Relaxed structures from a DFT study of interstitial H in amorphous Ga-Zn oxide (Ga:Zn = 1:2)

They can include metastable forms and reference structures, such as a clean host or a free molecule. Learned potentials proposed many of the starting structures, and made any amorphous part.

A periodic cell (Ga24HO84Zn48, charge -1), relaxed in r2SCAN:
157
Lattice="12.5407 0 0 0 12.5407 0 0 0 12.5407" pbc="T T T"
Zn 2.092 11.095 0.029
O 11.822 0.712 0.103
O 6.947 11.586 0.056
O 6.922 3.194 0.195
Ga 7.281 7.782 0.215
Zn 1.009 3.96 0.526
O 0.371 10.418 0.454
Ga 5.565 10.508 0.58
O 8.976 1.2 0.697
O 9.642 6.475 0.838
O 4.581 1.53 1.025
Ga 10.194 4.727 0.97
O 1.913 5.644 1.032
O 10.057 10.89 1.033
Ga 11.712 11.64 1.059
Zn 2.696 1.105 1.221
Zn 7.096 4.84 1.194
Zn 8.412 11.84 1.257
Ga 3.182 6.965 1.381
O 11.902 4.5 1.595
O 12.247 7.388 1.615
Zn 0.691 8.998 1.68
Zn 12.136 1.761 1.794
O 1.426 2.519 1.829
O 8.928 3.912 2.136
O 7.358 7.918 2.065
O 2.544 8.463 2.139
O 2.465 11.946 2.18
Ga 8.956 2.037 2.344
O 5.302 10.062 2.333
O 4.736 6.714 2.358
Ga 0.255 5.904 2.552
Zn 9.242 7.345 2.628
Zn 5.369 2.124 2.682
O 12.275 12.389 2.687
O 4.101 3.659 2.797
Ga 5.714 8.316 2.891
O 7.295 1.684 3.034
O 6.63 4.804 3.041
O 10.605 1.763 3.064
Zn 4.088 11.349 3.12
O 8.001 11.368 3.163
Ga 2.318 3.389 3.266
Ga 4.885 5.178 3.466
O 10.053 8.847 3.476
O 0.577 9.798 3.497
O 1.54 5.002 3.626
Ga 1.265 11.539 3.587
O 5.1 0.343 3.848
Ga 6.94 0.09 3.947
Ga 8.221 4.535 3.897
Zn 2.364 8.953 4.008
O 9.19 6.019 4.07
Ga 9.081 10.196 4.187
Ga 11.255 0.419 4.259
O 12.201 6.667 4.262
Zn 11.789 8.601 4.274
O 2.385 2.109 4.536
O 2.876 10.79 4.556
O 5.255 8.47 4.65
O 10.358 11.388 4.887
O 0.42 12.35 5.122
Zn 4.056 1.395 5.24
O 4.405 5.51 5.152
O 8.266 3.387 5.323
Zn 1.251 5.978 5.297
Zn 10.656 6.024 5.315
O 5.377 2.767 5.526
O 2.164 7.774 5.528
O 7.483 0.47 5.659
Zn 4.141 7.306 5.747
O 8.158 9.61 5.651
O 10.706 1.28 5.832
Zn 1.286 1.38 5.919
O 11.339 4.359 6.036
Zn 6.26 9.464 5.996
Ga 7.012 2.235 6.077
Zn 10.018 2.991 6.197
O 12.252 9.089 6.195
Zn 12.006 11.001 6.241
Zn 9.393 12.497 6.266
Zn 3.414 11.173 6.372
Zn 4.637 4.201 6.601
O 3.027 0.561 6.716
O 5.371 10.992 6.877
O 9.998 6.85 6.995
Zn 8.556 8.226 7.025
Ga 1.425 8.613 7.04
O 1.367 5.282 7.084
Ga 0.047 4.004 7.327
O 0.538 2.255 7.426
O 6.667 8.09 7.423
O 2.21 10.169 7.536
O 3.752 7.289 7.649
Zn 11.232 8.23 7.654
Zn 6.858 12.122 7.655
O 6.782 1.752 7.914
O 9.375 3.375 8.035
Zn 3.156 5.393 8.022
O 11.45 11.58 7.974
O 8.729 12.104 7.952
Zn 9.923 5.264 8.27
Zn 12.057 0.844 8.369
Ga 2.767 0.882 8.525
Ga 5.303 7.644 8.517
O 0.447 7.93 8.519
O 9.699 9.167 8.518
Zn 4.934 10.675 8.772
Ga 9.894 11.013 8.826
O 11.785 4.673 8.923
Ga 8.124 2.54 9.007
H 5.469 5.362 9.115
O 3.436 2.439 9.16
Zn 5.343 2.632 9.22
Zn 0.565 6.084 9.236
O 1.203 0.228 9.28
Zn 1.901 10.909 9.321
O 3.684 11.978 9.331
O 6.667 11.249 9.596
O 5.662 6.153 9.662
O 9.074 6.153 9.743
O 5.039 8.995 9.73
O 6.917 3.701 9.806
O 2.365 5.439 9.819
O 11.46 1.643 10.046
Zn 9.567 7.914 10.09
Zn 7.526 5.408 10.431
O 8.484 1.476 10.534
Zn 11.526 3.518 10.491
Zn 2.612 3.601 10.459
Zn 0.356 8.624 10.578
Zn 6.809 9.647 10.632
O 9.8 11.393 10.615
O 1.943 9.652 10.775
Zn 7.066 0.065 10.891
O 5.492 1.318 10.858
Zn 0.665 1.184 11.093
Zn 4.007 0.069 11.154
Zn 10.368 0.569 11.202
O 0.183 6.679 11.152
O 11.042 8.649 11.171
O 0.86 3.248 11.319
Zn 3.78 8.995 11.257
Zn 4.878 5.787 11.53
O 8.309 8.693 11.477
O 4.225 3.983 11.632
Zn 1.947 6.195 11.6
O 9.955 3.729 11.938
Zn 9.866 9.973 11.919
O 2.257 0.463 11.964
Ga 8.495 2.556 12.038
O 3.603 7.175 12.086
Ga 5.243 2.571 12.215
O 6.787 6.044 12.246
O 4.027 10.863 12.176
O 5.834 8.866 12.309
Zn 11.322 7.203 12.48

A periodic cell (Ga24HO84Zn48, charge -1), relaxed in HSE06:
157
Lattice="12.5407 0 0 0 12.5407 0 0 0 12.5407" pbc="T T T"
O 11.825 0.691 0.107
O 6.937 11.588 0.065
O 6.931 3.199 0.189
Ga 7.265 7.794 0.209
Zn 1.015 3.955 0.55
O 0.373 10.41 0.47
Ga 5.553 10.514 0.581
O 8.971 1.202 0.705
O 9.661 6.464 0.857
O 4.579 1.553 1.024
Ga 10.198 4.72 0.986
O 1.952 5.623 1.004
O 10.05 10.892 1.017
Ga 11.708 11.624 1.062
Zn 2.7 1.095 1.222
Zn 7.102 4.845 1.182
Zn 8.407 11.837 1.264
Ga 3.185 6.957 1.374
O 11.904 4.506 1.607
O 12.287 7.377 1.614
Zn 0.72 8.995 1.69
Zn 12.148 1.728 1.801
O 1.427 2.513 1.845
O 8.936 3.905 2.149
O 7.342 7.925 2.055
O 2.56 8.447 2.149
O 2.461 11.964 2.207
Ga 8.962 2.035 2.348
O 5.29 10.066 2.328
O 4.737 6.715 2.354
Ga 0.231 5.9 2.576
Zn 9.216 7.344 2.639
Zn 5.371 2.122 2.682
O 12.261 12.367 2.689
O 4.101 3.663 2.812
Ga 5.701 8.322 2.886
O 7.304 1.683 3.036
O 6.631 4.803 3.028
O 10.608 1.746 3.059
Zn 4.084 11.358 3.131
O 7.997 11.373 3.174
Ga 2.318 3.398 3.269
Ga 4.891 5.182 3.457
O 10.045 8.849 3.47
O 0.584 9.792 3.503
O 1.539 5.013 3.614
Ga 1.261 11.534 3.588
O 5.104 0.35 3.852
Ga 8.208 4.528 3.897
Ga 6.941 0.101 3.95
Zn 2.371 8.954 4.013
O 9.167 6.013 4.075
Ga 9.078 10.194 4.185
Ga 11.247 0.409 4.258
O 12.183 6.66 4.27
Zn 11.784 8.601 4.266
O 2.385 2.146 4.558
O 5.248 8.475 4.643
O 2.873 10.788 4.561
O 10.355 11.381 4.884
O 4.433 5.517 5.141
O 0.414 12.355 5.112
Zn 4.052 1.414 5.244
O 8.26 3.387 5.322
Zn 1.249 5.978 5.295
Zn 10.636 6.007 5.316
O 5.388 2.762 5.541
O 2.16 7.771 5.532
O 8.158 9.593 5.637
O 7.479 0.474 5.659
Zn 4.143 7.3 5.746
O 10.684 1.274 5.816
Zn 1.287 1.38 5.915
O 11.335 4.354 6.042
Zn 6.264 9.455 5.994
Ga 7.018 2.234 6.084
Zn 10.015 2.988 6.198
O 12.252 9.094 6.19
Zn 12 11.006 6.236
Zn 9.382 12.49 6.257
Zn 3.416 11.173 6.374
Zn 4.673 4.221 6.6
O 3.025 0.562 6.717
O 5.374 10.984 6.882
O 9.996 6.846 6.994
Zn 8.554 8.221 7.024
Ga 1.417 8.615 7.032
O 1.365 5.271 7.078
Ga 0.045 4.003 7.327
O 0.52 2.254 7.413
O 6.666 8.081 7.421
O 2.208 10.162 7.529
O 3.76 7.299 7.648
Zn 11.232 8.226 7.638
Zn 6.859 12.125 7.665
O 6.795 1.752 7.918
O 8.729 12.058 7.932
O 9.366 3.373 8.036
Zn 3.152 5.405 8.027
O 11.455 11.582 7.972
Zn 9.923 5.26 8.275
Zn 12.063 0.847 8.382
Ga 2.769 0.882 8.521
Ga 5.305 7.646 8.513
O 0.445 7.925 8.507
O 9.711 9.159 8.517
Zn 4.938 10.679 8.774
Ga 9.906 11.002 8.817
O 11.789 4.67 8.923
Ga 8.121 2.548 9.016
H 5.467 5.37 9.1
O 3.436 2.43 9.16
Zn 5.343 2.641 9.225
Zn 0.567 6.081 9.24
O 1.21 0.237 9.282
Zn 1.9 10.915 9.301
O 3.68 11.979 9.325
O 5.663 6.154 9.649
O 6.658 11.265 9.605
O 9.076 6.153 9.744
O 5.042 8.993 9.724
O 6.919 3.705 9.807
O 2.363 5.434 9.822
O 11.462 1.644 10.057
Zn 9.56 7.916 10.097
Zn 7.52 5.42 10.42
O 8.484 1.486 10.541
Zn 11.544 3.517 10.497
Zn 2.62 3.601 10.458
Zn 0.347 8.619 10.566
Zn 6.798 9.658 10.634
O 9.82 11.389 10.598
O 1.929 9.67 10.769
Zn 7.057 0.077 10.904
O 5.487 1.325 10.866
Zn 4.004 0.071 11.147
Zn 0.666 1.191 11.101
O 0.195 6.691 11.15
Zn 10.373 0.562 11.2
O 11.037 8.638 11.182
Zn 3.777 9.002 11.248
O 0.87 3.251 11.334
Zn 4.876 5.796 11.517
O 8.296 8.697 11.474
O 4.239 3.987 11.624
Zn 1.955 6.193 11.6
Zn 9.86 9.974 11.905
O 2.257 0.461 11.965
Ga 8.504 2.557 12.048
O 9.959 3.727 11.957
O 3.608 7.188 12.083
Ga 5.25 2.581 12.215
O 6.787 6.058 12.242
O 4.024 10.865 12.17
O 5.832 8.882 12.305
Zn 11.336 7.204 12.494
Zn 2.07 11.089 12.508
